Relaxed structures from a DFT study of gaseous Cr(CO)6; name: hexacarbonylchromium

They can include metastable forms and fragments. An ion may have rearranged or come apart. Learned potentials proposed many of the starting structures.

The neutral form of Cr(CO)6 (6 C, 1 Cr and 6 O atoms, singlet), relaxed in ωB97X-D3(BJ):
13
pbc="F F F"
Cr 0 0 0
C 1.684 0.565 -0.702
O 2.69 0.903 -1.121
C -0.838 0.43 -1.661
O -1.339 0.685 -2.654
C -1.684 -0.565 0.702
O -2.69 -0.904 1.12
C -0.331 1.774 0.627
O -0.526 2.833 1.002
C 0.331 -1.773 -0.627
O 0.527 -2.833 -1.002
C 0.838 -0.43 1.661
O 1.34 -0.686 2.653

The cation of Cr(CO)6 (6 C, 1 Cr and 6 O atoms, charge +1, doublet), relaxed in ωB97X-D3(BJ):
13
pbc="F F F"
Cr 0 0 0
C -0.926 -1.767 0.007
O -1.452 -2.763 -0.004
C -0.755 0.538 1.767
O -1.184 0.857 2.758
C 1.671 -0.736 0.802
O 2.623 -1.145 1.243
C 0.926 1.767 -0.007
O 1.453 2.763 0.004
C 0.755 -0.538 -1.766
O 1.184 -0.857 -2.758
C -1.671 0.737 -0.802
O -2.623 1.145 -1.243

The anion of Cr(CO)6 (6 C, 1 Cr and 6 O atoms, charge -1, doublet), relaxed in ωB97X-D3(BJ):
13
pbc="F F F"
Cr -0.011 0.097 -0.129
C 1.717 0.391 -0.817
O 2.77 0.572 -1.255
C -0.819 0.261 -1.763
O -1.34 0.347 -2.798
C -1.623 -0.219 0.784
O -2.606 -0.417 1.358
C -0.159 1.938 0.251
O -0.254 3.069 0.462
C 0.247 -1.756 -0.299
O 0.41 -2.895 -0.378
C 0.895 -0.252 1.912
O 0.774 -1.136 2.673
